Relaxed surfaces of VTi5C3 (C2/m)

Miller indices refer to the conventional cell with roughly a = 5.3 Å, b = 9.1 Å, c = 9.7 Å, beta = 100.4°. A slab's termination, or an adsorbate's site, needn't be the most stable one. Unless it was free, the lattice is the bulk crystal's, which may come from another functional.

A (100) slab (48 C, 80 Ti and 16 V atoms), relaxed in r2SCAN:
144
Lattice="9.1636 0 0 0 19.3341 0 0 0 23.9029" pbc="T T F"
Ti 4.582 3.951 7.593
Ti 3.031 8.842 7.645
Ti 6.133 8.842 7.645
Ti 4.582 13.618 7.593
Ti 3.031 18.509 7.645
Ti 6.133 18.509 7.645
Ti 1.521 3.867 7.683
Ti 7.643 3.867 7.683
Ti 1.521 13.534 7.683
Ti 7.643 13.534 7.683
V 0 8.83 7.773
V 0 18.497 7.773
C 1.491 0.533 8.02
C 4.582 0.457 8.014
C 7.672 0.533 8.02
C 0 5.233 7.982
C 3.047 5.274 7.969
C 6.117 5.274 7.969
C 4.582 10.124 8.014
C 1.491 10.2 8.02
C 7.672 10.2 8.02
C 0 14.9 7.982
C 3.047 14.941 7.969
C 6.117 14.941 7.969
Ti 1.508 6.484 8.68
Ti 4.582 6.515 8.689
Ti 7.655 6.484 8.68
Ti 1.508 16.151 8.68
Ti 4.582 16.182 8.689
Ti 7.655 16.151 8.68
V 0 1.607 8.814
Ti 3.076 1.698 8.752
Ti 6.087 1.698 8.752
V 0 11.274 8.814
Ti 3.076 11.365 8.752
Ti 6.087 11.365 8.752
Ti 0 4.457 10.015
Ti 3.076 4.458 10.025
Ti 6.088 4.458 10.025
Ti 1.566 9.298 10.031
Ti 7.597 9.298 10.031
V 4.582 9.384 10.02
Ti 0 14.124 10.015
Ti 3.076 14.125 10.025
Ti 6.088 14.125 10.025
Ti 1.566 18.965 10.031
Ti 7.597 18.965 10.031
V 4.582 19.051 10.02
C 0 0.91 10.685
C 3.099 0.931 10.684
C 6.064 0.931 10.684
C 1.529 5.771 10.662
C 4.582 5.778 10.654
C 7.635 5.771 10.662
C 0 10.577 10.685
C 3.099 10.598 10.684
C 6.064 10.598 10.684
C 1.529 15.438 10.662
C 4.582 15.445 10.654
C 7.635 15.438 10.662
V 4.582 2.132 11.341
Ti 1.545 2.229 11.261
Ti 7.618 2.229 11.261
Ti 0 7.061 11.289
Ti 3.069 7.061 11.271
Ti 6.095 7.061 11.271
V 4.582 11.799 11.341
Ti 1.545 11.896 11.261
Ti 7.618 11.896 11.261
Ti 0 16.728 11.289
Ti 3.069 16.728 11.271
Ti 6.095 16.728 11.271
Ti 3.036 0.182 12.641
Ti 6.127 0.182 12.641
V 0 0.28 12.562
Ti 1.513 5.017 12.632
Ti 4.582 5.017 12.614
Ti 7.65 5.017 12.632
Ti 3.036 9.849 12.641
Ti 6.127 9.849 12.641
V 0 9.947 12.562
Ti 1.513 14.684 12.632
Ti 4.582 14.684 12.614
Ti 7.65 14.684 12.632
C 1.483 1.48 13.219
C 4.582 1.501 13.218
C 7.681 1.48 13.219
C 0 6.3 13.248
C 3.053 6.308 13.241
C 6.111 6.308 13.241
C 1.483 11.147 13.219
C 7.681 11.147 13.219
C 4.582 11.168 13.218
C 0 15.967 13.248
C 3.053 15.975 13.241
C 6.111 15.975 13.241
V 0 2.694 13.883
Ti 3.015 2.78 13.872
Ti 6.148 2.78 13.872
Ti 1.506 7.62 13.878
Ti 4.582 7.621 13.888
Ti 7.658 7.62 13.878
V 0 12.361 13.883
Ti 3.015 12.447 13.872
Ti 6.148 12.447 13.872
Ti 1.506 17.287 13.878
Ti 4.582 17.289 13.888
Ti 7.658 17.287 13.878
V 4.582 0.804 15.088
V 4.582 10.471 15.088
Ti 1.506 0.713 15.151
Ti 7.658 0.713 15.151
Ti 0 5.563 15.214
Ti 3.073 5.594 15.223
Ti 6.09 5.594 15.223
Ti 1.506 10.38 15.151
Ti 7.658 10.38 15.151
Ti 0 15.23 15.214
Ti 3.073 15.261 15.223
Ti 6.09 15.261 15.223
C 3.091 1.878 15.883
C 6.073 1.878 15.883
C 0 1.954 15.889
C 1.535 6.804 15.933
C 4.582 6.845 15.921
C 7.628 6.804 15.933
C 3.091 11.545 15.883
C 6.073 11.545 15.883
C 0 11.621 15.889
C 1.535 16.471 15.933
C 4.582 16.512 15.921
C 7.628 16.471 15.933
V 4.582 3.248 16.13
V 4.582 12.915 16.13
Ti 3.061 8.212 16.219
Ti 6.102 8.212 16.219
Ti 3.061 17.879 16.219
Ti 6.102 17.879 16.219
Ti 1.551 3.237 16.258
Ti 7.613 3.237 16.258
Ti 0 8.127 16.31
Ti 1.551 12.904 16.258
Ti 7.613 12.904 16.258
Ti 0 17.794 16.31

A (26-1) slab (48 C, 80 Ti and 16 V atoms, net moment 5.8 μB), relaxed in r2SCAN with the first 57 atoms held:
144
Lattice="9.1558 0 0 -1.5205 19.0297 0 0 0 25.6351" pbc="T T F"
C 0.009 5.154 10.834
C 3.062 5.154 10.836
C 6.115 5.154 10.838
V 3.084 1.437 10.995
Ti -0.014 1.546 10.993
Ti 6.111 1.548 11.029
Ti 1.528 13.543 11.336
Ti 4.589 13.543 11.313
Ti 7.657 13.544 11.339
C 1.538 9.942 11.497
C 4.569 9.941 11.461
C 7.662 9.944 11.532
Ti 1.548 6.341 11.657
Ti 4.575 6.341 11.654
Ti 7.642 6.342 11.681
Ti 3.09 18.339 12.001
Ti 6.121 18.337 11.964
V -0.009 18.447 11.998
C 0.014 14.73 12.157
C 3.067 14.73 12.159
C 6.117 14.73 12.155
V 0.037 11.013 12.316
Ti 3.063 11.124 12.35
Ti 6.094 11.122 12.314
Ti 3.062 4.089 12.633
Ti 0 4.089 12.657
Ti 6.129 4.09 12.66
C 0.01 0.489 12.818
C 3.042 0.487 12.782
C 6.135 0.49 12.853
Ti 1.527 15.917 12.975
Ti 4.594 15.918 13.002
Ti 7.656 15.917 12.978
Ti 1.562 8.885 13.322
Ti 4.593 8.883 13.285
V 7.62 8.993 13.319
C 1.54 5.277 13.48
C 4.589 5.276 13.476
C 7.642 5.277 13.478
V 7.665 1.56 13.637
Ti 4.566 1.668 13.634
Ti 1.535 1.67 13.671
Ti 0.014 13.665 13.954
Ti 3.081 13.666 13.981
Ti 6.108 13.665 13.978
C -0.006 10.063 14.103
C 6.118 10.064 14.138
C 3.087 10.066 14.174
Ti 0 6.463 14.296
Ti 3.067 6.464 14.322
Ti 6.129 6.464 14.299
Ti 1.545 18.459 14.606
Ti 7.67 18.461 14.642
V 4.572 18.569 14.64
C 1.541 14.852 14.797
C 4.594 14.852 14.799
C 7.647 14.853 14.801
Ti 3.025 3.746 7.541
Ti 0.027 3.684 7.595
Ti 6.118 3.412 7.768
C 6.188 1.042 7.87
C 4.595 4.919 8.125
C 7.625 4.897 8.123
C 1.527 5.03 8.106
Ti 4.582 8.617 8.242
Ti 1.574 8.604 8.291
Ti 1.508 1.29 8.377
Ti 4.299 1.423 8.421
V 7.613 8.596 8.41
V 7.907 1.428 8.533
C 0.009 9.859 8.799
C 3.095 9.909 8.817
C 6.076 9.918 8.822
Ti 0.018 13.467 8.845
Ti 6.118 6.059 8.922
Ti 6.119 13.344 8.923
Ti 3.064 13.351 8.919
Ti -0.031 6.109 8.965
Ti 3.084 6.135 8.99
V 4.579 18.54 9.249
C 4.596 14.638 9.442
C 1.551 14.715 9.434
C 7.633 14.706 9.433
Ti 1.502 18.149 9.401
Ti 7.7 18.185 9.404
V 4.584 10.882 9.715
Ti 1.514 10.987 9.694
Ti 7.66 10.98 9.729
Ti 1.551 3.907 10.013
Ti 4.57 3.922 10.072
Ti 7.641 3.935 10.061
C 4.556 0.339 10.167
C 7.655 0.327 10.161
C 1.559 0.359 10.22
Ti 3.106 15.779 10.324
Ti 6.084 15.777 10.318
Ti 0.011 15.797 10.37
Ti 0.023 8.73 10.674
Ti 6.127 8.74 10.677
V 3.034 8.852 10.678
V 4.622 11.157 14.955
Ti 1.528 11.262 14.95
Ti 7.633 11.283 14.964
Ti 1.546 4.237 15.326
Ti 4.56 4.244 15.308
Ti 7.666 4.201 15.287
C 7.604 0.66 15.432
C 1.582 0.638 15.482
C 4.61 0.597 15.464
Ti 0.031 16.07 15.579
Ti 3.093 16.106 15.634
Ti 6.102 16.072 15.574
Ti -0.001 9.032 15.906
Ti 6.14 9.022 15.94
V 3.07 9.13 15.922
V 3.14 1.739 16.153
Ti 6.075 1.846 16.223
C 0.021 5.331 16.205
C 6.117 5.297 16.202
C 3.056 5.374 16.19
Ti -0.001 1.544 16.482
Ti 4.612 13.852 16.626
Ti 1.543 6.679 16.707
Ti 4.595 6.664 16.713
Ti 1.515 13.884 16.651
Ti 7.659 13.942 16.72
Ti 7.634 6.559 16.786
C 1.58 10.094 16.816
C 4.556 10.1 16.817
C 7.649 10.151 16.833
Ti 5.784 18.545 17.148
V 0.046 11.413 17.227
V 0.314 18.646 17.202
Ti 6.082 11.401 17.349
Ti 3.075 11.402 17.391
Ti 3.045 18.72 17.366
C 3.067 14.968 17.53
C 0.023 15.101 17.515
C 6.126 15.067 17.52
C -1.491 18.817 17.736
C 3.058 0.926 17.837
Ti 7.655 16.582 17.858
Ti 1.568 16.28 18.088
Ti 4.568 16.182 18.168

A (112) slab (48 C, 80 Ti and 16 V atoms), relaxed in r2SCAN:
144
Lattice="5.2891 0 0 1.7446 28.5999 0 0 0 26.8711" pbc="T T F"
Ti 4.648 1.895 7.573
Ti 5.428 16.196 7.626
Ti 2.173 12.662 7.825
Ti 3.057 26.932 7.8
C 2.886 10.777 7.928
C 3.774 25.057 7.931
Ti 3.579 8.867 8.037
Ti 4.459 23.135 8.032
C 1.028 2.783 8.283
Ti 5.318 4.581 8.269
C 1.811 17.091 8.29
Ti 6.119 18.914 8.415
V 1.785 0.959 8.694
V 2.579 15.297 8.727
C 5.306 9.464 8.811
C 6.189 23.728 8.795
Ti 5.468 25.666 8.844
Ti 4.558 11.403 8.877
Ti 0.856 7.603 9.078
Ti 1.726 21.849 9.075
V 2.793 3.466 9.163
C 3.577 1.622 9.312
C 4.349 16.016 9.338
V 3.39 17.862 9.303
Ti 5.297 14.14 9.545
Ti 6.247 28.373 9.529
Ti 1.727 10.296 9.616
Ti 2.604 24.557 9.612
C 2.636 8.366 9.783
C 3.515 22.646 9.785
C 4.397 4.447 10.042
Ti 3.557 6.427 10.039
Ti 4.403 20.758 10.026
Ti 5.285 2.504 10.235
Ti 6.09 16.835 10.267
C 0.948 0.588 10.456
C 1.741 14.937 10.494
Ti 2.647 13.022 10.56
Ti 3.59 27.264 10.554
Ti 4.397 9.18 10.744
Ti 5.285 23.452 10.738
C 5.285 7.271 10.93
C 6.16 21.534 10.919
Ti 0.807 5.321 11.045
Ti 1.765 19.613 11.053
Ti 2.747 1.312 11.253
Ti 3.559 15.663 11.28
C 4.436 13.751 11.442
C 5.379 28.016 11.424
Ti 1.799 7.995 11.75
V 5.263 11.919 11.674
V 6.199 26.187 11.669
Ti 2.673 22.28 11.752
C 2.639 6.09 11.907
C 3.528 20.372 11.901
Ti 3.562 4.222 12.015
Ti 4.393 18.48 12.062
V 0.074 0.143 12.188
V 6.164 14.466 12.216
C 1.711 12.646 12.414
C 2.645 26.925 12.411
Ti 2.601 10.757 12.564
Ti 3.534 25.037 12.562
Ti 4.376 6.871 12.802
Ti 5.264 21.135 12.776
C 6.17 19.22 12.932
C 5.3 4.96 12.974
Ti 0.884 3.015 13.106
Ti 1.757 17.302 13.107
Ti 3.479 13.399 13.282
Ti 4.417 27.676 13.27
C 4.381 11.513 13.44
C 5.317 25.789 13.438
Ti 5.281 9.626 13.608
Ti 6.218 23.903 13.597
Ti 1.782 5.686 13.771
Ti 2.65 20 13.773
C 2.656 3.742 13.902
C 3.527 18.082 13.947
Ti 3.579 1.831 14.074
Ti 4.433 16.167 14.103
Ti 0.874 12.264 14.316
Ti 1.808 26.545 14.313
C 1.764 10.376 14.467
C 2.697 24.655 14.464
V 2.59 8.559 14.689
V 3.534 22.835 14.663
Ti 5.303 18.821 14.817
Ti 4.394 4.48 14.862
C 5.316 2.612 14.97
C 6.169 16.93 14.978
Ti 0.867 0.706 15.127
Ti 1.735 15.022 15.126
V 3.499 11.114 15.209
V 4.434 25.383 15.204
C 5.261 23.551 15.437
C 4.319 9.285 15.453
Ti 5.206 7.39 15.624
Ti 6.138 21.639 15.599
Ti 1.859 3.381 15.832
Ti 2.642 17.688 15.827
C 2.67 1.431 15.946
C 3.537 15.767 15.96
Ti 4.412 13.849 16.14
Ti 5.302 28.121 16.133
Ti 0.819 10.037 16.324
Ti 1.761 24.28 16.318
C 1.717 8.113 16.421
C 2.667 22.365 16.384
Ti 2.669 6.198 16.642
Ti 3.606 20.467 16.612
Ti 4.398 2.274 16.838
C 3.557 4.254 16.835
Ti 5.294 16.543 16.853
C 0.03 0.336 17.094
C 6.182 14.655 17.093
Ti 3.451 8.928 17.348
Ti 1.805 12.744 17.264
Ti 4.399 23.163 17.333
Ti 2.684 27.005 17.261
C 5.348 21.287 17.541
C 4.377 7.079 17.564
V 6.307 19.44 17.576
V 5.16 5.236 17.714
Ti 1.81 1.098 17.799
Ti 2.682 15.451 17.804
Ti 4.229 11.634 18.035
Ti 5.142 25.899 18.003
C 3.509 13.573 18.083
C 4.395 27.838 18.066
V 0.88 7.742 18.183
V 1.828 22.006 18.152
Ti 3.577 18.389 18.465
Ti 2.636 4.12 18.608
C 1.637 5.918 18.594
C 2.596 20.212 18.589
Ti 5.239 14.164 18.846
Ti 6.121 28.436 18.84
C 5.924 12.242 18.945
C 6.815 26.526 18.951
Ti 1.354 10.368 19.078
Ti 2.241 24.642 19.053
Ti 3.306 6.807 19.304
Ti 4.268 21.107 19.253

A (111) slab (36 C, 60 Ti and 12 V atoms), relaxed in r2SCAN with the first 40 atoms held:
108
Lattice="5.2891 0 0 1.7536 22.5942 0 0 0 26.2547" pbc="T T F"
C 4.41 3.174 11.202
C 0.881 8.823 11.202
C 2.642 14.471 11.202
C 4.403 20.12 11.202
Ti 0.867 4.14 11.82
Ti 2.655 9.77 11.837
Ti 4.388 15.438 11.82
Ti 6.177 21.067 11.837
Ti 5.283 1.392 11.854
Ti 1.79 7.039 11.867
Ti 3.515 12.689 11.854
Ti 5.311 18.336 11.867
C 1.765 2.35 12.484
C 3.563 7.987 12.503
C 5.286 13.647 12.484
C 1.795 19.284 12.503
V 5.304 8.879 13.023
V 3.536 20.176 13.023
Ti 3.536 3.321 13.096
Ti 1.769 14.618 13.096
Ti 2.643 0.553 13.158
V 4.397 6.292 13.231
Ti 6.165 11.85 13.158
V 2.629 17.589 13.231
C 4.415 1.524 13.77
C 0.849 7.184 13.752
C 2.647 12.821 13.77
C 4.37 18.481 13.752
Ti 0.897 2.482 14.401
Ti 1.756 5.401 14.417
Ti 2.622 8.132 14.387
Ti 3.545 11.031 14.434
Ti 4.418 13.78 14.401
Ti 5.278 16.698 14.417
Ti 6.143 19.429 14.387
Ti 1.777 22.328 14.434
C 1.77 0.7 15.053
C 3.53 6.348 15.053
C 5.291 11.997 15.053
C 1.763 17.645 15.053
Ti 1.859 0.784 8.112
Ti 2.632 3.889 8.069
Ti 4.562 9.322 8.096
Ti 5.38 12.082 8.112
Ti 6.153 15.186 8.069
Ti 2.794 20.619 8.096
Ti 3.413 6.591 8.2
Ti 1.646 17.888 8.2
C 4.396 4.771 8.501
C 2.628 16.068 8.501
C 1.014 10.329 8.566
C 4.535 21.626 8.566
Ti 0.78 5.78 9.183
V 2.759 11.241 9.241
Ti 4.301 17.077 9.183
V 6.281 22.538 9.241
Ti 5.263 2.982 9.321
Ti 3.495 14.279 9.321
V 1.749 8.691 9.413
V 5.27 19.988 9.413
C 0.838 1.103 9.832
C 4.359 12.4 9.832
C 1.714 4.034 9.897
C 3.51 9.542 9.888
C 5.236 15.332 9.897
C 1.742 20.839 9.888
Ti 3.516 4.966 10.542
Ti 5.245 10.594 10.517
Ti 1.748 16.263 10.542
Ti 3.477 21.891 10.517
Ti 2.562 2.206 10.557
Ti 4.434 7.819 10.593
Ti 6.083 13.503 10.557
Ti 2.666 19.116 10.593
Ti 3.529 1.65 15.686
Ti 4.46 4.549 15.709
Ti 5.286 7.308 15.692
Ti 0.893 10.196 15.659
Ti 1.762 12.947 15.686
Ti 2.692 15.846 15.709
Ti 3.518 18.605 15.692
Ti 4.414 21.493 15.659
C 0.928 5.538 16.349
C 4.449 16.835 16.349
C 2.689 11.141 16.371
C 6.21 22.438 16.371
V 2.653 6.432 16.835
V 6.174 17.729 16.835
Ti 0.937 0.839 16.947
V 1.86 3.813 16.893
Ti 4.458 12.136 16.947
V 5.381 15.111 16.893
Ti 3.567 9.37 17.166
Ti 1.799 20.667 17.166
C 5.333 10.368 17.642
C 3.565 21.665 17.642
C 3.424 4.809 17.687
C 1.656 16.106 17.687
Ti 4.383 3.003 17.988
Ti 2.616 14.3 17.988
Ti 5.192 5.746 18.115
Ti 3.424 17.043 18.115
Ti 3.532 -0.002 18.215
Ti 1.764 11.295 18.215
Ti 0.902 8.607 18.273
Ti 4.423 19.904 18.273
C 2.461 9.553 18.792
C 5.982 20.85 18.792

A (11-2) slab (36 C, 60 Ti and 12 V atoms, net moment 1.6 μB), relaxed in r2SCAN with the first 40 atoms held:
108
Lattice="5.2891 0 0 1.7808 24.3736 0 0 0 25.4111" pbc="T T F"
Ti 0.876 11.285 10.92
Ti 1.766 23.472 10.92
C 5.331 3.833 11.061
C 6.221 16.02 11.061
Ti 5.292 8.548 11.177
Ti 6.183 20.735 11.177
Ti 4.39 5.666 11.522
Ti 5.28 17.853 11.522
C 4.419 10.391 11.64
C 5.309 22.578 11.64
Ti 3.557 2.93 11.757
Ti 4.448 15.116 11.757
Ti 2.655 0.048 12.103
Ti 3.545 12.234 12.103
C 2.616 4.762 12.219
C 3.507 16.949 12.219
Ti 2.673 9.497 12.359
Ti 3.563 21.684 12.359
Ti 1.783 6.634 12.729
Ti 2.674 18.821 12.729
C 1.774 11.346 12.829
C 2.664 23.532 12.829
V 0.875 3.985 12.899
V 1.766 16.172 12.899
Ti 5.304 1.018 13.313
Ti 6.195 13.205 13.313
C 5.298 5.73 13.425
C 6.189 17.917 13.425
Ti 5.292 10.443 13.537
Ti 6.182 22.63 13.537
C 3.533 0.115 14.021
V 4.432 7.476 13.951
C 4.424 12.302 14.021
V 5.322 19.662 13.951
Ti 3.524 4.827 14.121
Ti 4.414 17.013 14.121
Ti 2.635 1.963 14.491
Ti 3.525 14.15 14.491
C 2.691 6.698 14.631
C 3.581 18.885 14.631
Ti 3.426 8.501 7.454
Ti 2.593 5.718 7.866
Ti 3.421 17.925 7.895
Ti 1.65 2.937 8.002
C 1.717 7.607 7.953
Ti 2.551 15.099 8.013
C 2.486 19.693 8.075
Ti 0.828 0.228 8.322
Ti 1.792 12.378 8.292
Ti 1.75 21.502 8.538
C 5.183 2.002 8.565
Ti 0.915 9.394 8.605
C 6.089 14.141 8.564
Ti 5.391 6.658 8.858
Ti 6.225 18.807 8.974
Ti 5.319 15.988 9.147
Ti 4.44 3.849 9.155
C 4.438 8.521 9.201
C 5.344 20.705 9.221
V 3.401 1.222 9.363
V 4.302 13.372 9.353
C 2.637 2.98 9.836
Ti 3.492 10.362 9.751
C 3.533 15.124 9.845
Ti 3.596 19.783 9.836
Ti 4.415 22.574 9.755
Ti 2.68 7.53 9.954
C 1.782 0.119 10.084
C 2.676 12.291 10.084
V 1.751 4.666 10.391
V 2.651 16.822 10.382
C 2.673 21.602 10.415
C 1.771 9.397 10.487
Ti 1.786 14.151 10.55
Ti 0.901 1.98 10.555
Ti 2.669 11.405 14.734
Ti 3.545 23.612 14.755
C 2.632 16.018 14.902
Ti 1.75 8.533 15.104
Ti 2.595 20.71 15.092
C 1.758 13.202 15.244
C 0.861 1.07 15.268
Ti 0.919 5.783 15.333
Ti 1.818 17.911 15.293
Ti 6.21 15.028 15.696
Ti 5.247 2.884 15.773
C 5.256 7.623 15.789
C 6.129 19.734 15.812
Ti 4.364 0.159 15.932
Ti 5.265 12.322 15.943
Ti 4.336 9.441 16.273
Ti 5.236 21.589 16.269
V 3.545 6.77 16.44
V 4.395 18.956 16.4
C 3.507 1.983 16.463
C 4.444 14.151 16.525
Ti 3.582 16.021 16.687
Ti 2.731 3.891 16.808
Ti 1.79 1.189 17.12
C 2.733 8.437 17.123
V 1.84 10.298 17.122
Ti 2.727 13.177 17.061
C 3.603 20.617 17.103
V 2.655 22.444 17.103
C 1.074 3.038 17.545
Ti 0.953 7.563 17.601
Ti 1.858 19.706 17.56
Ti 5.355 4.743 17.878
